Relaxed structures: P63/mmc C(0001) on R-3m Ba3As2O8(0001)

16 cells of C(0001) on 3 of Ba3As2O8(0001), with [2-1-10] along [10-10]; the film is strained by +1.4% and +1.4% in the plane and +0.3% along its normal. The learned potential PET-MAD placed the film on the substrate, for up to three pairs of terminations. DFT then relaxed up to 6 Å on each side of the interface, with the rest of the substrate held and the rest of the film rigid, and the same atoms of each slab alone.

The strained slab of P63/mmc C(0001) alone (C128), relaxed in r2SCAN+rVV10:
128
Lattice="0 9.9625 0 -8.6278 -4.9813 0 0 0 24" pbc="T T F"
C -8.321 -4.404 6.884
C -7.604 -3.16 6.88
C -6.162 -3.154 6.879
C -8.324 -1.911 6.877
C -5.444 -1.912 6.878
C -4.007 -1.912 6.885
C -7.603 -0.67 6.88
C -6.163 -0.666 6.875
C -3.291 -0.671 6.877
C -1.851 -0.664 6.88
C -8.32 0.58 6.88
C -5.448 0.578 6.877
C -4.008 0.578 6.878
C -1.133 0.579 6.878
C -7.604 1.823 6.879
C -6.167 1.823 6.88
C -3.289 1.821 6.878
C -1.85 1.826 6.876
C -8.321 3.068 6.877
C -5.449 3.065 6.881
C -4.009 3.068 6.881
C -1.134 3.067 6.879
C -7.605 4.309 6.877
C -6.166 4.313 6.872
C -3.29 4.311 6.879
C -1.851 4.314 6.881
C -5.447 5.556 6.88
C -4.006 5.562 6.877
C -1.133 5.557 6.882
C -3.29 6.805 6.875
C -1.85 6.807 6.875
C -1.132 8.051 6.879
C -7.582 -3.168 10.308
C -6.865 -1.925 10.308
C -5.423 -1.925 10.306
C -7.582 -0.676 10.314
C -4.705 -0.68 10.305
C -3.265 -0.68 10.311
C -6.866 0.568 10.312
C -5.425 0.568 10.314
C -2.548 0.562 10.313
C -1.109 0.567 10.318
C -7.585 1.814 10.311
C -4.706 1.811 10.309
C -3.266 1.809 10.307
C -0.393 1.809 10.313
C -6.867 3.055 10.311
C -5.427 3.057 10.309
C -2.551 3.054 10.306
C -1.111 3.056 10.309
C -7.583 4.304 10.31
C -4.709 4.3 10.309
C -3.269 4.303 10.313
C -0.395 4.301 10.308
C -6.866 5.546 10.305
C -5.427 5.548 10.312
C -2.55 5.546 10.31
C -1.111 5.55 10.309
C -4.707 6.788 10.315
C -3.269 6.794 10.315
C -0.396 6.793 10.309
C -2.55 8.034 10.307
C -1.111 8.041 10.306
C -0.394 9.283 10.308
C -8.313 -4.425 13.745
C -7.594 -3.18 13.744
C -6.156 -3.18 13.745
C -8.313 -1.935 13.745
C -5.437 -1.935 13.744
C -3.999 -1.935 13.745
C -7.594 -0.689 13.744
C -6.156 -0.689 13.745
C -3.28 -0.689 13.744
C -1.842 -0.69 13.745
C -8.313 0.556 13.745
C -5.437 0.556 13.744
C -3.999 0.556 13.745
C -1.123 0.556 13.744
C -7.594 1.801 13.744
C -6.156 1.801 13.745
C -3.28 1.801 13.744
C -1.842 1.801 13.745
C -8.313 3.046 13.745
C -5.437 3.046 13.744
C -3.999 3.046 13.745
C -1.123 3.046 13.744
C -7.594 4.292 13.744
C -6.156 4.292 13.745
C -3.28 4.292 13.744
C -1.842 4.292 13.745
C -5.437 5.537 13.744
C -3.999 5.537 13.745
C -1.123 5.537 13.744
C -3.28 6.782 13.744
C -1.842 6.782 13.745
C -1.123 8.028 13.744
C -7.601 -3.196 17.257
C -6.882 -1.951 17.256
C -5.444 -1.951 17.257
C -7.601 -0.706 17.257
C -4.725 -0.705 17.256
C -3.287 -0.705 17.257
C -6.882 0.54 17.256
C -5.444 0.54 17.257
C -2.568 0.54 17.256
C -1.13 0.54 17.257
C -7.601 1.785 17.257
C -4.725 1.785 17.256
C -3.287 1.785 17.257
C -0.411 1.785 17.256
C -6.882 3.03 17.256
C -5.444 3.03 17.257
C -2.568 3.03 17.256
C -1.13 3.03 17.257
C -7.601 4.276 17.257
C -4.725 4.276 17.256
C -3.287 4.276 17.257
C -0.411 4.276 17.256
C -6.882 5.521 17.256
C -5.444 5.521 17.257
C -2.568 5.521 17.256
C -1.13 5.521 17.257
C -4.725 6.767 17.256
C -3.287 6.766 17.257
C -0.411 6.767 17.256
C -2.568 8.012 17.256
C -1.13 8.012 17.257
C -0.411 9.257 17.256
